Relaxed structures: Pb(111) on TaN(11−20) (ε-TaN structure)

The metal film is strained to fit the substrate, and the learned potential PET-MAD placed it. DFT then relaxed the substrate's upper half and the film's two nearest planes, with the rest of the film rigid.

The interface (48 N, 44 Pb and 48 Ta atoms), relaxed in r2SCAN+rVV10:
140
Lattice="0 -5.8085 0 17.9752 -2.9043 0 0 0 31.8592" pbc="T T F"
N 1.724 -5.809 5.5
N 7.26 -5.808 5.5
N 10.712 -5.809 5.5
N 16.247 -5.808 5.5
N 1.724 -2.905 5.5
N 7.26 -2.904 5.5
N 10.712 -2.905 5.5
N 16.247 -2.904 5.5
Ta 11.808 -7.261 6.363
Ta 15.151 -7.261 6.363
Ta 2.821 -4.357 6.363
Ta 6.163 -4.356 6.363
Ta 11.808 -4.357 6.363
Ta 15.151 -4.356 6.363
Ta 2.821 -1.453 6.363
Ta 6.163 -1.452 6.363
N 4.492 -5.809 6.464
Ta 8.986 -5.808 6.491
N 13.479 -5.809 6.464
Ta 17.973 -5.808 6.491
N 4.492 -2.904 6.464
Ta 8.986 -2.904 6.491
N 13.479 -2.904 6.464
Ta 17.973 -2.904 6.491
Ta 4.494 -5.809 8.682
Ta 13.481 -5.809 8.682
Ta 4.494 -2.904 8.682
Ta 13.481 -2.904 8.682
Ta 10.526 -7.261 8.846
Ta 16.435 -7.261 8.845
Ta 1.539 -4.357 8.846
Ta 7.447 -4.357 8.845
Ta 10.526 -4.357 8.846
Ta 16.435 -4.357 8.845
Ta 1.539 -1.452 8.846
Ta 7.447 -1.453 8.845
N 8.987 -5.809 9.249
N -0.001 -2.905 9.249
N 8.987 -2.905 9.249
N -0.001 0 9.249
N 2.729 -5.809 9.819
N 6.259 -5.809 9.819
N 11.716 -5.809 9.819
N 15.246 -5.809 9.819
N 2.729 -2.904 9.819
N 6.259 -2.904 9.819
N 11.716 -2.904 9.819
N 15.246 -2.904 9.819
Ta 8.985 -5.813 11.324
Ta -0.001 -2.909 11.323
Ta 8.989 -2.909 11.324
Ta -0.001 -0.005 11.329
Ta 11.991 -7.266 11.398
Ta 14.972 -7.267 11.401
Ta 3.002 -4.362 11.401
Ta 5.983 -4.362 11.398
Ta 11.991 -4.36 11.398
Ta 14.972 -4.36 11.4
Ta 3.002 -1.455 11.4
Ta 5.984 -1.456 11.397
N 4.493 -5.815 12.227
N 13.481 -5.815 12.214
N 4.493 -2.911 12.214
N 13.481 -2.911 12.227
N 7.248 -5.815 12.343
N 10.724 -5.816 12.334
N 16.237 -5.816 12.335
N 1.737 -2.912 12.335
N 7.251 -2.912 12.335
N 10.726 -2.911 12.345
N 1.735 -5.814 12.356
N 16.239 -2.91 12.356
Ta 10.512 -7.264 13.918
Ta 16.443 -7.256 13.927
Ta 1.533 -4.352 13.927
Ta 7.462 -4.361 13.917
Ta 10.513 -4.375 13.915
Ta 16.442 -4.38 13.92
Ta 1.532 -1.476 13.92
Ta 7.461 -1.469 13.915
Ta 13.478 -7.257 13.976
Ta 4.498 -4.353 13.977
Ta 13.478 -4.382 13.97
Ta 4.496 -1.477 13.971
N 8.998 -5.822 14.49
N -0.001 -2.913 14.475
N 8.976 -2.917 14.498
N -0.001 -0.013 14.542
N 6.004 -5.823 14.645
N 11.995 -5.82 14.603
N 14.977 -5.818 14.603
N 2.997 -2.913 14.603
N 5.979 -2.915 14.602
N 11.97 -2.919 14.647
N 3.01 -5.823 14.655
N 14.964 -2.918 14.656
Pb 6.511 -6.022 17.124
Pb 11.499 -3.114 17.132
Pb 0.017 -0.217 17.093
Pb 3.25 -6.028 17.172
Pb 8.209 -3.106 17.219
Pb 14.757 -3.12 17.168
Pb 9.808 -6.011 17.271
Pb 13.085 -6.024 17.43
Pb 16.353 -6.028 17.402
Pb 1.662 -3.123 17.419
Pb 4.913 -3.125 17.432
Pb 9.819 -2.482 20.227
Pb 16.395 -8.303 20.293
Pb 1.685 -5.395 20.282
Pb 4.981 -5.387 20.297
Pb 8.247 -5.384 20.257
Pb 11.482 -5.395 20.305
Pb 14.761 -5.401 20.311
Pb 0.043 -2.491 20.277
Pb 3.309 -2.488 20.348
Pb 6.584 -2.482 20.278
Pb 13.101 -2.493 20.315
Pb 11.501 -7.526 23.345
Pb 14.769 -7.526 23.345
Pb 0.062 -4.622 23.345
Pb 3.33 -4.622 23.345
Pb 6.598 -4.622 23.345
Pb 9.867 -4.622 23.345
Pb 13.135 -4.622 23.345
Pb 16.403 -4.622 23.345
Pb 1.696 -1.718 23.345
Pb 4.964 -1.718 23.345
Pb 8.232 -1.718 23.345
Pb 6.598 -6.558 26.206
Pb 9.867 -6.558 26.206
Pb 13.135 -6.558 26.206
Pb 16.403 -6.558 26.206
Pb 1.696 -3.654 26.206
Pb 4.964 -3.654 26.206
Pb 8.232 -3.654 26.206
Pb 11.501 -3.654 26.206
Pb 14.769 -3.654 26.206
Pb 0.062 -0.75 26.206
Pb 3.33 -0.75 26.206

The strained film alone (44 Pb atoms), relaxed in r2SCAN+rVV10:
44
Lattice="0 -5.8085 0 17.9752 -2.9043 0 0 0 31.8592" pbc="T T F"
Pb 13.16 -6.567 17.338
Pb 16.441 -6.565 17.326
Pb 1.726 -3.664 17.326
Pb 5.02 -3.674 17.345
Pb 11.54 -3.665 17.333
Pb 6.644 -6.583 17.365
Pb 9.897 -6.577 17.366
Pb 8.285 -3.677 17.361
Pb 14.807 -3.668 17.382
Pb 0.102 -0.755 17.358
Pb 3.374 -0.77 17.393
Pb 14.78 -5.573 20.141
Pb 3.344 -2.66 20.134
Pb 16.423 -2.663 20.148
Pb 1.715 -5.557 20.173
Pb 4.971 -5.56 20.157
Pb 8.237 -5.588 20.175
Pb 11.515 -5.584 20.181
Pb 0.074 -2.667 20.16
Pb 6.62 -2.676 20.171
Pb 9.901 -2.683 20.169
Pb 13.164 -2.664 20.156
Pb 11.501 -7.526 23.345
Pb 14.769 -7.526 23.345
Pb 0.062 -4.622 23.345
Pb 3.33 -4.622 23.345
Pb 6.598 -4.622 23.345
Pb 9.867 -4.622 23.345
Pb 13.135 -4.622 23.345
Pb 16.403 -4.622 23.345
Pb 1.696 -1.718 23.345
Pb 4.964 -1.718 23.345
Pb 8.232 -1.718 23.345
Pb 6.598 -6.558 26.206
Pb 9.867 -6.558 26.206
Pb 13.135 -6.558 26.206
Pb 16.403 -6.558 26.206
Pb 1.696 -3.654 26.206
Pb 4.964 -3.654 26.206
Pb 8.232 -3.654 26.206
Pb 11.501 -3.654 26.206
Pb 14.769 -3.654 26.206
Pb 0.062 -0.75 26.206
Pb 3.33 -0.75 26.206

The substrate's slab alone (48 N and 48 Ta atoms), relaxed in r2SCAN+rVV10:
96
Lattice="0 -5.8085 0 17.9752 -2.9043 0 0 0 31.8592" pbc="T T F"
N 1.724 -5.809 5.5
N 7.26 -5.808 5.5
N 10.712 -5.809 5.5
N 16.247 -5.808 5.5
N 1.724 -2.905 5.5
N 7.26 -2.904 5.5
N 10.712 -2.905 5.5
N 16.247 -2.904 5.5
Ta 11.808 -7.261 6.363
Ta 15.151 -7.261 6.363
Ta 2.821 -4.357 6.363
Ta 6.163 -4.356 6.363
Ta 11.808 -4.357 6.363
Ta 15.151 -4.356 6.363
Ta 2.821 -1.453 6.363
Ta 6.163 -1.452 6.363
N 4.492 -5.809 6.464
Ta 8.986 -5.808 6.491
N 13.479 -5.809 6.464
Ta 17.973 -5.808 6.491
N 4.492 -2.904 6.464
Ta 8.986 -2.904 6.491
N 13.479 -2.904 6.464
Ta 17.973 -2.904 6.491
Ta 4.494 -5.809 8.682
Ta 13.481 -5.809 8.682
Ta 4.494 -2.904 8.682
Ta 13.481 -2.904 8.682
Ta 10.526 -7.261 8.846
Ta 16.435 -7.261 8.845
Ta 1.539 -4.357 8.846
Ta 7.447 -4.357 8.845
Ta 10.526 -4.357 8.846
Ta 16.435 -4.357 8.845
Ta 1.539 -1.452 8.846
Ta 7.447 -1.453 8.845
N 8.987 -5.809 9.249
N -0.001 -2.905 9.249
N 8.987 -2.905 9.249
N -0.001 0 9.249
N 2.729 -5.809 9.819
N 6.259 -5.809 9.819
N 11.716 -5.809 9.819
N 15.246 -5.809 9.819
N 2.729 -2.904 9.819
N 6.259 -2.904 9.819
N 11.716 -2.904 9.819
N 15.246 -2.904 9.819
Ta 8.988 -5.809 11.339
Ta 0 -2.904 11.339
Ta 8.988 -2.904 11.339
Ta 0 0 11.339
Ta 11.986 -7.261 11.399
Ta 14.977 -7.261 11.399
Ta 2.999 -4.356 11.399
Ta 5.989 -4.356 11.399
Ta 11.986 -4.356 11.399
Ta 14.977 -4.356 11.399
Ta 2.999 -1.452 11.399
Ta 5.989 -1.452 11.399
N 4.494 -5.809 12.217
N 13.482 -5.809 12.217
N 4.494 -2.904 12.217
N 13.482 -2.904 12.217
N 1.74 -5.809 12.346
N 7.249 -5.808 12.346
N 10.727 -5.809 12.346
N 16.236 -5.808 12.346
N 1.74 -2.904 12.346
N 7.249 -2.904 12.346
N 10.727 -2.904 12.346
N 16.236 -2.904 12.346
Ta 10.517 -7.261 13.951
Ta 13.482 -7.26 14.006
Ta 16.448 -7.26 13.951
Ta 1.529 -4.356 13.951
Ta 4.495 -4.356 14.006
Ta 7.46 -4.356 13.951
Ta 10.517 -4.356 13.951
Ta 13.482 -4.356 14.006
Ta 16.448 -4.356 13.951
Ta 1.529 -1.452 13.951
Ta 4.495 -1.452 14.006
Ta 7.46 -1.452 13.951
N 8.988 -5.808 14.489
N 0.001 -2.904 14.489
N 8.988 -2.904 14.489
N 0.001 0 14.489
N 3.004 -5.808 14.606
N 5.985 -5.808 14.606
N 11.992 -5.808 14.606
N 14.973 -5.808 14.606
N 3.004 -2.904 14.606
N 5.985 -2.904 14.606
N 11.992 -2.904 14.606
N 14.973 -2.904 14.606

The strained film alone (44 Pb atoms), relaxed in r2SCAN+rVV10:
44
Lattice="0 -5.8085 0 17.9752 -2.9043 0 0 0 31.8592" pbc="T T F"
Pb 6.609 -6.771 16.446
Pb 9.878 -6.771 16.446
Pb 13.146 -6.771 16.446
Pb 16.414 -6.771 16.446
Pb 1.707 -3.867 16.446
Pb 4.975 -3.867 16.446
Pb 8.243 -3.867 16.446
Pb 11.512 -3.867 16.446
Pb 14.78 -3.867 16.446
Pb 0.073 -0.963 16.446
Pb 3.341 -0.963 16.446
Pb 1.675 -5.72 19.27
Pb 4.943 -5.72 19.27
Pb 8.211 -5.72 19.27
Pb 11.48 -5.72 19.27
Pb 14.748 -5.72 19.27
Pb 0.041 -2.816 19.27
Pb 3.309 -2.816 19.27
Pb 6.577 -2.816 19.27
Pb 9.846 -2.816 19.27
Pb 13.114 -2.816 19.27
Pb 16.382 -2.816 19.27
Pb 11.488 -7.651 22.451
Pb 14.756 -7.651 22.451
Pb 0.049 -4.747 22.451
Pb 3.317 -4.747 22.451
Pb 6.586 -4.747 22.451
Pb 9.854 -4.747 22.451
Pb 13.122 -4.747 22.451
Pb 16.39 -4.747 22.451
Pb 1.683 -1.843 22.451
Pb 4.952 -1.843 22.451
Pb 8.22 -1.843 22.451
Pb 6.586 -6.683 25.312
Pb 9.854 -6.683 25.312
Pb 13.122 -6.683 25.312
Pb 16.39 -6.683 25.312
Pb 1.683 -3.779 25.312
Pb 4.952 -3.779 25.312
Pb 8.22 -3.779 25.312
Pb 11.488 -3.779 25.312
Pb 14.756 -3.779 25.312
Pb 0.049 -0.874 25.312
Pb 3.317 -0.874 25.312
